Relaxed structures: Pm-3n Mo3Ga(110) on P3121 GeO2(10-11)

2 cells of Mo3Ga(110) on 2 of GeO2(10-11), with [001] along [1-210]; the film is strained by +1.5% and −0.2% in the plane and −0.5% along its normal. The learned potential PET-MAD placed the film on the substrate, for up to three pairs of terminations. DFT then relaxed up to 6 Å on each side of the interface, with the rest of the substrate held and the rest of the film rigid, and the same atoms of each slab alone.

The interface (16 Ga, 36 Ge, 48 Mo and 72 O atoms), relaxed in r2SCAN+rVV10:
172
Lattice="4.9275 0 0 0 14.1621 0 0 0 48" pbc="T T F"
O 1.524 1.927 7.225
O 3.988 9.008 7.225
O 4.482 4.033 7.934
O 2.019 11.114 7.934
Ge 0.605 2.662 8.376
Ge 3.069 9.743 8.376
O 2.32 5.785 8.521
O 4.783 12.866 8.521
Ge 3.925 5.257 8.972
Ge 1.462 12.338 8.972
O 4.749 6.808 9.07
O 2.285 13.889 9.07
Ge 1.492 7.062 9.324
Ge 3.956 14.143 9.324
O 4.391 1.62 9.381
O 1.927 8.701 9.381
O 1.402 3.348 9.861
O 3.866 10.428 9.861
O 3.895 4.797 10.682
O 1.431 11.878 10.682
O 1.803 6.716 11.278
O 4.267 13.797 11.278
Ge 1.156 2.746 11.454
Ge 3.62 9.827 11.454
O 2.004 1.218 11.754
O 4.468 8.299 11.754
Ge 2.807 5.279 11.916
Ge 0.343 12.361 11.916
O 4.503 2.464 12.14
O 2.039 9.545 12.14
Ge 3.618 1 12.342
Ge 1.154 8.081 12.342
O 1.726 4.053 12.486
O 4.19 11.134 12.486
O 3.76 5.784 13.273
O 1.296 12.865 13.273
O 3.76 0.464 13.984
O 1.296 7.545 13.984
O 1.726 2.195 14.771
O 4.19 9.276 14.771
Ge 3.564 5.299 14.946
Ge 1.1 12.38 14.946
O 4.369 3.769 15.235
O 1.905 10.85 15.235
Ge 2.727 0.869 15.331
Ge 0.264 7.95 15.331
O 1.905 5.05 15.427
O 4.369 12.131 15.427
Ge 1.1 3.521 15.717
Ge 3.564 10.602 15.717
O 4.19 6.625 15.892
O 1.726 13.706 15.892
O 3.76 1.275 16.678
O 1.296 8.356 16.678
O 1.296 3.035 17.389
O 3.76 10.116 17.389
O 4.19 4.766 18.176
O 1.726 11.847 18.176
Ge 3.564 0.789 18.351
Ge 1.1 7.871 18.351
O 1.905 6.341 18.641
O 4.369 13.422 18.641
Ge 0.264 3.441 18.737
Ge 2.727 10.522 18.737
O 1.905 0.541 18.832
O 4.369 7.622 18.832
Ge 3.564 6.092 19.122
Ge 1.1 13.173 19.122
O 4.19 2.115 19.297
O 1.726 9.196 19.297
O 1.296 3.846 20.084
O 3.76 10.927 20.084
O 3.76 5.607 20.795
O 1.296 12.688 20.795
O 4.221 0.263 21.575
O 1.714 7.358 21.569
Ge 1.101 3.36 21.761
Ge 3.56 10.478 21.762
O 1.912 1.837 22.072
Ge 2.7 6.016 22.122
O 4.355 8.956 22.128
Ge 0.273 13.092 22.148
O 4.367 3.104 22.218
O 1.891 10.227 22.184
Ge 3.576 1.575 22.526
Ge 1.111 8.698 22.504
O 1.691 4.715 22.674
O 4.177 11.795 22.704
O 3.691 6.436 23.489
O 1.359 13.423 23.471
O 3.806 1.034 24.176
O 1.363 8.263 24.182
O 2.044 3.054 25.012
Ge 3.724 5.871 25.132
Ge 1.22 13.165 25.184
O 4.723 4.468 25.256
O 4.654 10.356 25.451
Ge 2.922 1.657 25.557
Ge 0.458 8.802 25.569
O 2.193 11.956 25.939
O 1.635 0.531 26.003
O 4.334 7.335 25.969
O 2.249 5.583 26.065
O 4.621 13.044 26.081
Ge 1.089 3.853 26.319
O 4.044 1.855 26.879
O 1.281 8.569 27.1
Ge 4.615 11.347 27.073
Mo 0.215 0.206 27.877
Mo 2.27 12.069 27.946
Mo 2.634 5.311 28.073
Mo 4.745 7.352 28.071
Mo 3.675 2.706 28.807
Mo 1.3 2.824 28.847
Mo 1.192 9.803 28.836
Mo 3.655 9.783 29.043
Mo 2.41 0.04 29.502
Mo 4.877 5.396 29.564
Mo 4.892 12.53 29.588
Mo 2.458 7.133 29.666
Ga 4.925 0.967 30.485
Ga 2.466 4.499 30.6
Ga 0.001 7.999 30.632
Ga 2.4 11.63 30.579
Mo 2.478 1.803 31.37
Mo 0.012 3.609 31.381
Mo 2.435 8.938 31.438
Mo 4.877 10.701 31.412
Mo 1.206 13.369 32.24
Mo 3.683 13.37 32.248
Mo 1.218 6.252 32.298
Mo 3.673 6.263 32.288
Mo 4.907 1.857 33.113
Mo 2.445 3.581 33.128
Mo 2.443 10.69 33.141
Mo 4.905 8.95 33.163
Ga 2.441 0.958 33.998
Ga 4.907 4.5 33.999
Ga 2.441 8.039 33.998
Ga 4.907 11.581 33.999
Mo 4.905 0.071 34.866
Mo 2.443 5.386 34.86
Mo 4.905 7.152 34.866
Mo 2.443 12.467 34.86
Mo 1.21 2.728 35.734
Mo 3.675 2.729 35.733
Mo 1.21 9.809 35.734
Mo 3.675 9.81 35.733
Mo 2.445 0.061 36.599
Mo 4.908 5.397 36.601
Mo 2.445 7.142 36.599
Mo 4.908 12.478 36.601
Ga 4.91 0.957 37.447
Ga 2.445 4.502 37.445
Ga 4.91 8.038 37.447
Ga 2.445 11.582 37.445
Mo 2.445 1.915 38.322
Mo 4.909 3.543 38.326
Mo 2.445 8.996 38.322
Mo 4.909 10.624 38.326
Mo 1.215 6.27 39.138
Mo 3.676 6.269 39.138
Mo 1.215 13.351 39.138
Mo 3.676 13.351 39.138
Mo 4.91 1.763 40.025
Mo 2.443 3.698 40.019
Mo 4.91 8.844 40.025
Mo 2.443 10.779 40.019
Ga 2.448 0.995 40.814
Ga 4.911 4.465 40.817
Ga 2.448 8.076 40.814
Ga 4.911 11.546 40.817

The strained slab of Pm-3n Mo3Ga(110) alone (16 Ga and 48 Mo atoms), relaxed in r2SCAN+rVV10:
64
Lattice="4.9275 0 0 0 14.1621 0 0 0 25.92" pbc="T T F"
Mo 0.203 0.263 6.569
Mo 2.668 5.24 6.569
Mo 4.749 7.341 6.568
Mo 2.282 12.317 6.569
Mo 1.3 2.741 7.463
Mo 3.766 2.761 7.462
Mo 1.201 9.839 7.463
Mo 3.66 9.821 7.463
Mo 2.474 0.053 8.041
Mo 0.011 5.445 8.043
Mo 2.488 7.133 8.045
Mo 0.026 12.53 8.042
Ga 0.02 0.955 9.108
Ga 2.486 4.545 9.107
Ga 0.014 8.034 9.106
Ga 2.479 11.627 9.107
Mo 2.492 1.84 9.901
Mo 0.029 3.66 9.903
Mo 2.47 8.922 9.903
Mo 0.007 10.74 9.901
Mo 1.25 6.29 10.796
Mo 3.713 6.29 10.789
Mo 1.249 13.372 10.787
Mo 3.713 13.371 10.796
Mo 0.017 1.889 11.649
Mo 2.481 3.611 11.648
Mo 0.017 8.97 11.649
Mo 2.482 10.692 11.648
Ga 2.48 0.98 12.509
Ga 0.019 4.521 12.51
Ga 2.48 8.06 12.509
Ga 0.019 11.602 12.51
Mo 0.017 0.093 13.377
Mo 2.482 5.407 13.372
Mo 0.017 7.174 13.377
Mo 2.482 12.489 13.372
Mo 1.249 2.75 14.245
Mo 3.714 2.751 14.245
Mo 1.249 9.831 14.245
Mo 3.714 9.832 14.245
Mo 2.484 0.082 15.111
Mo 0.019 5.419 15.112
Mo 2.484 7.163 15.111
Mo 0.019 12.5 15.112
Ga 0.021 0.979 15.959
Ga 2.485 4.523 15.956
Ga 0.021 8.06 15.959
Ga 2.485 11.604 15.956
Mo 2.484 1.937 16.834
Mo 0.021 3.564 16.838
Mo 2.484 9.018 16.834
Mo 0.021 10.646 16.838
Mo 1.254 6.292 17.649
Mo 3.715 6.291 17.649
Mo 1.254 13.373 17.649
Mo 3.715 13.372 17.649
Mo 0.022 1.785 18.537
Mo 2.482 3.72 18.531
Mo 0.022 8.866 18.537
Mo 2.482 10.801 18.531
Ga 2.487 1.017 19.325
Ga 0.022 4.487 19.328
Ga 2.487 8.098 19.325
Ga 0.022 11.568 19.328

The interface (16 Ga, 36 Ge, 48 Mo and 72 O atoms), relaxed in r2SCAN+rVV10:
172
Lattice="4.9275 0 0 0 14.1621 0 0 0 48" pbc="T T F"
O 1.524 1.927 6.922
O 3.988 9.008 6.922
O 4.482 4.033 7.631
O 2.019 11.114 7.631
Ge 0.605 2.662 8.072
Ge 3.069 9.743 8.072
O 2.32 5.785 8.217
O 4.783 12.866 8.217
Ge 3.925 5.257 8.669
Ge 1.462 12.338 8.669
O 4.749 6.808 8.767
O 2.285 13.889 8.767
Ge 1.492 7.062 9.021
Ge 3.956 14.143 9.021
O 4.391 1.62 9.078
O 1.927 8.701 9.078
O 1.402 3.348 9.558
O 3.866 10.428 9.558
O 3.895 4.797 10.379
O 1.431 11.878 10.379
O 1.803 6.716 10.975
O 4.267 13.797 10.975
Ge 1.156 2.746 11.151
Ge 3.62 9.827 11.151
O 2.004 1.218 11.45
O 4.468 8.299 11.45
Ge 2.807 5.279 11.613
Ge 0.343 12.361 11.613
O 4.503 2.464 11.837
O 2.039 9.545 11.837
Ge 3.618 1 12.039
Ge 1.154 8.081 12.039
O 1.726 4.053 12.183
O 4.19 11.134 12.183
O 3.76 5.784 12.97
O 1.296 12.865 12.97
O 3.76 0.464 13.681
O 1.296 7.545 13.681
O 1.726 2.195 14.468
O 4.19 9.276 14.468
Ge 3.564 5.299 14.643
Ge 1.1 12.38 14.643
O 4.369 3.769 14.932
O 1.905 10.85 14.932
Ge 2.727 0.869 15.028
Ge 0.264 7.95 15.028
O 1.905 5.05 15.124
O 4.369 12.131 15.124
Ge 1.1 3.521 15.413
Ge 3.564 10.602 15.413
O 4.19 6.625 15.588
O 1.726 13.706 15.588
O 3.76 1.275 16.375
O 1.296 8.356 16.375
O 1.296 3.035 17.086
O 3.76 10.116 17.086
O 4.19 4.766 17.873
O 1.726 11.847 17.873
Ge 3.564 0.789 18.048
Ge 1.1 7.871 18.048
O 1.905 6.341 18.337
O 4.369 13.422 18.337
Ge 0.264 3.441 18.433
Ge 2.727 10.522 18.433
O 1.905 0.541 18.529
O 4.369 7.622 18.529
Ge 3.564 6.092 18.819
Ge 1.1 13.173 18.819
O 4.19 2.115 18.994
O 1.726 9.196 18.994
O 1.296 3.846 19.78
O 3.76 10.927 19.78
O 3.76 5.607 20.492
O 1.296 12.688 20.492
O 4.185 0.235 21.229
O 1.76 7.323 21.297
Ge 3.523 10.428 21.442
Ge 1.121 3.371 21.459
O 1.919 1.836 21.742
O 4.324 8.893 21.71
Ge 0.227 13.059 21.812
O 4.382 3.108 21.892
Ge 2.763 6.006 21.883
O 1.862 10.179 21.895
Ge 3.588 1.577 22.166
Ge 1.058 8.65 22.18
O 1.744 4.689 22.402
O 4.172 11.733 22.388
O 1.293 13.404 23.137
O 3.752 6.383 23.283
O 3.825 1.069 23.827
O 1.159 8.177 23.843
O 1.8 2.864 24.713
Ge 1.092 12.784 24.758
Ge 3.764 5.863 24.959
Ge 2.767 1.492 25.133
O 4.633 4.402 25.242
O 4.285 10.065 25.212
O 2.047 11.421 25.195
Ge 0.408 8.725 25.312
O 4.408 12.783 25.383
O 1.807 0.048 25.627
O 2.142 5.644 25.656
O 4.423 7.26 25.912
Ge 1.203 3.909 26.116
Ge 3.561 11.401 26.256
O 1.78 8.751 26.378
O 3.589 1.772 26.66
Ga 2.046 6.496 27.461
Ga 1.833 13.715 27.532
Mo 4.327 0.52 28.188
Mo 2.294 2.531 28.208
Mo 4.488 7.196 28.207
Mo 1.946 9.413 28.181
Mo 3.246 11.882 28.892
Mo 0.774 11.941 29.136
Mo 0.838 4.873 29.178
Mo 3.292 4.867 29.232
Mo 4.505 9.303 29.733
Mo 2.057 7.629 29.844
Mo 2.038 0.545 29.856
Mo 4.566 2.213 29.865
Ga 4.458 13.723 30.74
Ga 2.073 3.085 30.841
Ga 4.531 6.719 30.816
Ga 2.062 10.209 30.787
Mo 4.529 4.014 31.649
Mo 2.048 5.787 31.641
Mo 4.51 11.072 31.604
Mo 2.008 12.866 31.61
Mo 0.821 1.328 32.502
Mo 3.29 1.333 32.505
Mo 0.814 8.455 32.498
Mo 3.269 8.453 32.494
Mo 2.044 4.015 33.361
Mo 4.512 5.774 33.36
Mo 2.044 11.096 33.361
Mo 4.512 12.855 33.36
Ga 4.508 3.125 34.226
Ga 2.048 6.667 34.227
Ga 4.508 10.206 34.226
Ga 2.048 13.748 34.227
Mo 4.511 0.472 35.089
Mo 2.045 2.238 35.094
Mo 4.511 7.553 35.089
Mo 2.045 9.319 35.094
Mo 0.816 4.907 35.948
Mo 3.275 4.907 35.947
Mo 0.816 11.988 35.948
Mo 3.275 11.988 35.947
Mo 2.046 0.466 36.842
Mo 4.511 2.223 36.807
Mo 2.046 7.547 36.842
Mo 4.511 9.304 36.807
Ga 2.049 3.15 37.637
Ga 2.049 10.231 37.637
Ga 4.51 6.674 37.663
Ga 4.51 13.755 37.663
Mo 4.511 4.082 38.55
Mo 4.511 11.163 38.55
Mo 2.046 5.745 38.694
Mo 2.046 12.826 38.694
Mo 0.796 1.408 39.308
Mo 3.296 1.404 39.313
Mo 0.796 8.489 39.308
Mo 3.296 8.485 39.313
Mo 2.046 3.836 40.204
Mo 4.517 5.796 40.174
Mo 2.046 10.917 40.204
Mo 4.517 12.877 40.174
Ga 4.51 3.162 41.079
Ga 4.51 10.243 41.079

The strained slab of Pm-3n Mo3Ga(110) alone (16 Ga and 48 Mo atoms), relaxed in r2SCAN+rVV10:
64
Lattice="4.9275 0 0 0 14.1621 0 0 0 26.88" pbc="T T F"
Ga 2.152 6.906 6.612
Ga 2.151 13.987 6.612
Mo 4.615 0.504 7.431
Mo 4.616 7.584 7.431
Mo 2.148 2.443 7.457
Mo 2.145 9.524 7.457
Mo 0.943 5.153 8.343
Mo 3.357 5.154 8.346
Mo 0.943 12.234 8.343
Mo 3.356 12.235 8.346
Mo 4.613 2.429 8.945
Mo 4.613 9.51 8.945
Mo 2.15 0.746 9.125
Mo 2.149 7.827 9.125
Ga 2.149 3.331 9.997
Ga 4.614 6.905 10.016
Ga 2.15 10.412 9.997
Ga 4.614 13.986 10.016
Mo 4.613 4.193 10.826
Mo 4.614 11.274 10.826
Mo 2.15 5.981 10.858
Mo 2.15 13.062 10.858
Mo 0.918 1.557 11.719
Mo 3.381 1.558 11.719
Mo 0.918 8.638 11.719
Mo 3.381 8.639 11.719
Mo 2.148 4.21 12.575
Mo 4.615 5.968 12.573
Mo 2.148 11.291 12.575
Mo 4.615 13.05 12.573
Ga 4.612 3.319 13.44
Ga 2.151 6.861 13.441
Ga 4.612 10.4 13.44
Ga 2.151 13.942 13.441
Mo 4.614 0.666 14.303
Mo 2.149 2.433 14.308
Mo 4.614 7.747 14.303
Mo 2.149 9.514 14.308
Mo 0.919 5.101 15.162
Mo 3.378 5.101 15.161
Mo 0.919 12.182 15.162
Mo 3.378 12.182 15.161
Mo 4.615 2.418 16.021
Mo 4.615 9.499 16.021
Mo 2.149 0.66 16.056
Mo 2.149 7.741 16.056
Ga 2.152 3.345 16.85
Ga 4.613 6.868 16.877
Ga 2.152 10.426 16.85
Ga 4.613 13.949 16.877
Mo 4.615 4.277 17.764
Mo 4.615 11.358 17.764
Mo 2.149 5.939 17.907
Mo 2.149 13.02 17.907
Mo 0.9 1.602 18.522
Mo 3.4 1.599 18.526
Mo 0.9 8.683 18.522
Mo 3.4 8.68 18.526
Mo 2.149 4.031 19.417
Mo 4.62 5.99 19.388
Mo 2.149 11.112 19.417
Mo 4.62 13.071 19.388
Ga 4.614 3.357 20.292
Ga 4.614 10.438 20.292

The interface (16 Ga, 36 Ge, 48 Mo and 72 O atoms), relaxed in r2SCAN+rVV10:
172
Lattice="4.9275 0 0 0 14.1621 0 0 0 48" pbc="T T F"
O 1.524 1.927 7.187
O 3.988 9.008 7.187
O 4.482 4.033 7.896
O 2.019 11.114 7.896
Ge 0.605 2.662 8.338
Ge 3.069 9.743 8.338
O 2.32 5.785 8.482
O 4.783 12.866 8.482
Ge 3.925 5.257 8.934
Ge 1.462 12.338 8.934
O 4.749 6.808 9.032
O 2.285 13.889 9.032
O 4.391 1.62 9.343
Ge 1.492 7.062 9.286
O 1.927 8.701 9.343
Ge 3.956 14.143 9.286
O 1.402 3.348 9.823
O 3.866 10.428 9.823
O 3.895 4.797 10.644
O 1.431 11.878 10.644
O 1.803 6.716 11.24
O 4.267 13.797 11.24
Ge 1.156 2.746 11.416
Ge 3.62 9.827 11.416
O 2.004 1.218 11.716
O 4.468 8.299 11.716
Ge 2.807 5.279 11.878
Ge 0.343 12.361 11.878
O 4.503 2.464 12.102
O 2.039 9.545 12.102
Ge 3.618 1 12.304
Ge 1.154 8.081 12.304
O 1.726 4.053 12.448
O 4.19 11.134 12.448
O 3.76 5.784 13.235
O 1.296 12.865 13.235
O 3.76 0.464 13.946
O 1.296 7.545 13.946
O 1.726 2.195 14.733
O 4.19 9.276 14.733
Ge 3.564 5.299 14.908
Ge 1.1 12.38 14.908
O 4.369 3.769 15.197
O 1.905 10.85 15.197
Ge 2.727 0.869 15.293
Ge 0.264 7.95 15.293
O 1.905 5.05 15.389
O 4.369 12.131 15.389
Ge 1.1 3.521 15.678
Ge 3.564 10.602 15.678
O 4.19 6.625 15.853
O 1.726 13.706 15.853
O 3.76 1.275 16.64
O 1.296 8.356 16.64
O 1.296 3.035 17.352
O 3.76 10.116 17.352
O 4.19 4.766 18.138
O 1.726 11.847 18.138
Ge 3.564 0.789 18.313
Ge 1.1 7.871 18.313
O 1.905 6.341 18.603
O 4.369 13.422 18.603
Ge 0.264 3.441 18.699
Ge 2.727 10.522 18.699
O 1.905 0.541 18.794
O 4.369 7.622 18.794
Ge 3.564 6.092 19.084
Ge 1.1 13.173 19.084
O 4.19 2.115 19.259
O 1.726 9.196 19.259
O 1.296 3.846 20.046
O 3.76 10.927 20.046
O 3.76 5.607 20.757
O 1.296 12.688 20.757
O 1.683 7.336 21.507
O 4.292 0.261 21.735
Ge 1.165 3.342 21.725
Ge 3.523 10.438 21.709
O 1.991 1.828 22.047
O 4.317 8.902 21.974
Ge 2.72 6.048 22.079
O 4.443 3.105 22.231
O 1.858 10.19 22.157
Ge 0.315 13.019 22.163
Ge 1.047 8.664 22.443
Ge 3.631 1.608 22.613
O 1.791 4.683 22.636
O 4.171 11.734 22.656
O 3.754 6.508 23.412
O 1.416 13.218 23.505
O 1.255 8.205 24.111
O 3.728 1.248 24.332
O 1.504 2.895 24.9
Ge 3.42 5.966 25.038
O 4.224 9.954 25.122
Ge 1.087 12.899 25.198
O 1.719 5.784 25.303
O 4.208 4.462 25.417
Ge 2.502 1.616 25.52
Ge 0.315 8.602 25.516
O 4.332 12.681 25.595
Ge 0.984 4.267 25.928
O 1.577 0.214 25.992
O 1.92 11.534 25.98
O 4.089 7.288 26.056
Ge 3.752 11.16 26.395
O 1.41 8.654 26.854
O 3.129 1.921 27.171
Ga 4.206 0.503 28.138
Ga 3.875 7.415 28.088
Ga 1.484 11.244 28.07
Ga 1.375 4.207 28.241
Mo 1.423 8.323 28.81
Mo 1.65 1.336 28.891
Mo 3.841 3.264 28.872
Mo 3.965 10.673 28.897
Mo 0.318 12.98 29.848
Mo 2.77 13.013 29.841
Mo 0.208 5.926 29.878
Mo 2.696 5.897 29.853
Mo 3.941 8.595 30.499
Mo 1.49 10.249 30.534
Mo 3.995 1.552 30.605
Mo 1.49 3.185 30.596
Ga 1.516 0.614 31.516
Ga 3.95 4.125 31.515
Ga 1.491 7.698 31.505
Ga 3.962 11.176 31.524
Mo 3.952 6.817 32.346
Mo 1.5 12.09 32.333
Mo 1.487 5.003 32.358
Mo 3.971 13.859 32.35
Mo 0.27 2.367 33.233
Mo 2.735 2.365 33.224
Mo 0.261 9.435 33.209
Mo 2.724 9.439 33.212
Mo 3.96 5.02 34.082
Mo 1.5 6.779 34.081
Mo 3.96 12.101 34.082
Mo 1.5 13.86 34.081
Ga 3.963 0.591 34.948
Ga 1.496 4.13 34.947
Ga 3.963 7.672 34.948
Ga 1.496 11.211 34.947
Mo 1.498 1.477 35.809
Mo 3.96 3.243 35.815
Mo 1.498 8.558 35.809
Mo 3.96 10.324 35.815
Mo 0.268 5.9 36.669
Mo 2.73 5.901 36.668
Mo 0.268 12.981 36.669
Mo 2.73 12.982 36.668
Mo 3.962 1.472 37.538
Mo 1.499 3.247 37.537
Mo 3.962 8.553 37.538
Mo 1.499 10.328 37.537
Ga 1.491 0.571 38.352
Ga 3.956 4.151 38.353
Ga 1.491 7.652 38.352
Ga 3.956 11.232 38.353
Mo 1.483 5.056 39.413
Mo 3.945 6.745 39.414
Mo 1.483 12.137 39.413
Mo 3.945 13.826 39.414
Mo 0.236 2.329 39.983
Mo 2.695 2.397 39.982
Mo 0.236 9.41 39.983
Mo 2.695 9.478 39.982
Mo 4.193 4.861 40.858
Mo 1.726 6.935 40.855
Mo 4.193 11.942 40.858
Mo 1.726 14.016 40.855

The strained slab of Pm-3n Mo3Ga(110) alone (16 Ga and 48 Mo atoms), relaxed in r2SCAN+rVV10:
64
Lattice="4.9275 0 0 0 14.1621 0 0 0 25.92" pbc="T T F"
Ga 4.017 0.629 6.613
Ga 1.554 4.017 6.613
Ga 4.018 7.71 6.613
Ga 1.553 11.098 6.613
Mo 1.552 1.375 7.368
Mo 4.017 3.272 7.368
Mo 1.553 8.456 7.368
Mo 4.016 10.353 7.368
Mo 0.321 5.864 8.238
Mo 2.785 5.863 8.238
Mo 0.321 12.946 8.238
Mo 2.784 12.943 8.238
Mo 4.016 1.524 9.094
Mo 1.552 3.122 9.094
Mo 4.016 8.605 9.094
Mo 1.552 10.203 9.094
Ga 1.553 0.542 9.963
Ga 4.016 4.105 9.963
Ga 1.553 7.623 9.963
Ga 4.017 11.186 9.963
Mo 1.551 4.979 10.81
Mo 4.015 6.748 10.811
Mo 1.551 12.06 10.811
Mo 4.015 13.83 10.811
Mo 0.317 2.323 11.69
Mo 2.781 2.324 11.69
Mo 0.317 9.404 11.69
Mo 2.781 9.405 11.69
Mo 4.012 4.984 12.546
Mo 1.552 6.743 12.544
Mo 4.012 12.065 12.546
Mo 1.552 13.824 12.544
Ga 4.015 0.555 13.411
Ga 1.549 4.094 13.41
Ga 4.015 7.636 13.411
Ga 1.549 11.175 13.41
Mo 1.551 1.441 14.273
Mo 4.013 3.207 14.278
Mo 1.551 8.522 14.273
Mo 4.013 10.288 14.278
Mo 0.32 5.864 15.133
Mo 2.783 5.865 15.131
Mo 0.32 12.945 15.133
Mo 2.783 12.946 15.131
Mo 4.014 1.436 16.001
Mo 1.551 3.211 16
Mo 4.014 8.517 16.001
Mo 1.551 10.292 16
Ga 1.543 0.535 16.816
Ga 4.009 4.115 16.816
Ga 1.543 7.616 16.816
Ga 4.009 11.196 16.816
Mo 1.536 5.02 17.877
Mo 3.998 6.709 17.878
Mo 1.536 12.101 17.877
Mo 3.998 13.79 17.878
Mo 0.288 2.293 18.447
Mo 2.748 2.361 18.445
Mo 0.288 9.374 18.447
Mo 2.748 9.442 18.445
Mo 4.245 4.825 19.322
Mo 1.779 6.899 19.318
Mo 4.245 11.906 19.322
Mo 1.779 13.98 19.318
